Relaxed structures from a DFT study of the Σ3 (112)[1-10] symmetric tilt grain boundary in L12 Al3Sc

They can include metastable forms and reference structures, such as a clean host or a free molecule. Learned potentials proposed many of the starting structures, and made any amorphous part.

The cleaved cell (90 Al and 30 Sc atoms, net moment 0.5 μB), relaxed in r2SCAN:
120
Lattice="11.5587 0 0 0 7.0782 0 0 0 38.6101" pbc="T T F"
Al 9.013 0.039 6.868
Al 0.112 0.641 6.974
Al 6.08 0.032 7.078
Al 1.72 2.577 7.506
Al 4.429 2.323 7.616
Al 9.899 2.521 7.563
Al 7.283 2.36 7.657
Sc 11.507 4.988 7.855
Al 5.8 4.743 8.359
Sc 3.025 4.823 8.406
Sc 8.572 4.821 8.487
Al 1.549 0.123 9.174
Al 4.405 0.131 9.319
Al 10.146 0.131 9.303
Al 7.326 0.154 9.427
Sc 0.061 2.503 10.059
Al 2.953 2.461 10.084
Sc 5.837 2.477 10.225
Al 8.715 2.465 10.16
Al 1.456 4.881 10.835
Al 4.37 4.847 10.95
Al 10.202 4.873 10.866
Al 7.272 4.843 10.995
Al 0.066 0.146 11.757
Sc 2.933 0.132 11.804
Al 5.823 0.125 11.834
Sc 8.729 0.121 11.854
Al 1.485 2.498 12.605
Al 10.181 2.493 12.626
Al 4.38 2.473 12.673
Al 7.279 2.476 12.689
Al 2.924 4.841 13.436
Sc 0.053 4.86 13.425
Sc 5.824 4.847 13.466
Al 8.734 4.831 13.462
Al 1.491 0.144 14.302
Al 4.368 0.139 14.311
Al 7.284 0.139 14.324
Al 10.175 0.142 14.316
Al 0.052 2.487 15.169
Sc 2.939 2.488 15.206
Al 5.826 2.501 15.194
Sc 8.72 2.484 15.218
Al 1.481 4.857 15.914
Al 4.375 4.875 15.914
Al 7.28 4.872 15.921
Al 10.176 4.855 15.922
Sc 0.049 0.122 16.845
Al 2.95 0.143 16.819
Sc 5.826 0.143 16.784
Al 8.704 0.139 16.828
Al 1.544 2.397 17.815
Al 10.112 2.397 17.82
Al 4.402 2.429 17.927
Al 7.248 2.427 17.935
Sc 2.929 4.818 18.285
Al 5.824 4.847 18.337
Sc 8.722 4.814 18.296
Al 0.047 4.75 18.39
Al 1.611 0.062 19.357
Al 4.395 0.107 19.359
Al 7.255 0.102 19.359
Al 10.043 0.06 19.357
Sc 0.047 2.251 20.377
Al 4.433 4.617 20.599
Al 7.213 4.615 20.601
Al 1.534 4.707 20.659
Al 10.114 4.704 20.662
Al 5.823 2.119 21.115
Sc 2.998 2.212 21.108
Sc 8.648 2.212 21.096
Al 4.42 6.946 22.116
Al 7.228 6.947 22.119
Al 1.427 7.026 22.077
Al 10.207 7.026 22.081
Sc 0.044 4.614 23.014
Al 2.941 4.574 22.992
Sc 5.818 4.564 23.017
Al 8.701 4.579 22.99
Al 1.462 2.222 23.658
Al 4.376 2.205 23.722
Al 7.266 2.204 23.717
Al 10.172 2.223 23.653
Al 0.032 6.986 24.586
Sc 2.924 6.979 24.602
Al 5.824 6.969 24.597
Sc 8.711 6.976 24.623
Al 1.482 4.618 25.463
Al 4.377 4.616 25.473
Al 7.255 4.615 25.462
Al 10.156 4.618 25.451
Sc 5.828 2.245 26.238
Sc 0.026 2.252 26.218
Al 2.925 2.248 26.278
Al 8.708 2.237 26.254
Al 1.436 6.97 27.086
Al 4.416 6.966 27.092
Al 7.256 6.96 27.157
Al 10.152 6.964 27.151
Sc 8.706 4.562 27.897
Al 0.016 4.591 27.996
Sc 2.923 4.634 27.969
Al 5.834 4.593 28.006
Al 7.241 2.226 28.809
Al 10.168 2.229 28.805
Al 1.439 2.278 28.792
Al 4.407 2.277 28.795
Al 2.922 0.045 29.338
Al 8.703 6.848 29.688
Sc 0.077 6.957 29.718
Sc 5.766 6.957 29.728
Al 1.35 4.495 30.532
Al 4.495 4.493 30.536
Al 7.285 4.543 30.53
Al 10.121 4.546 30.524
Sc 2.923 2.125 31.271
Sc 8.701 2.112 31.259
Al 5.846 2.342 31.284
Al 11.556 2.343 31.275
Al 2.924 6.22 31.743
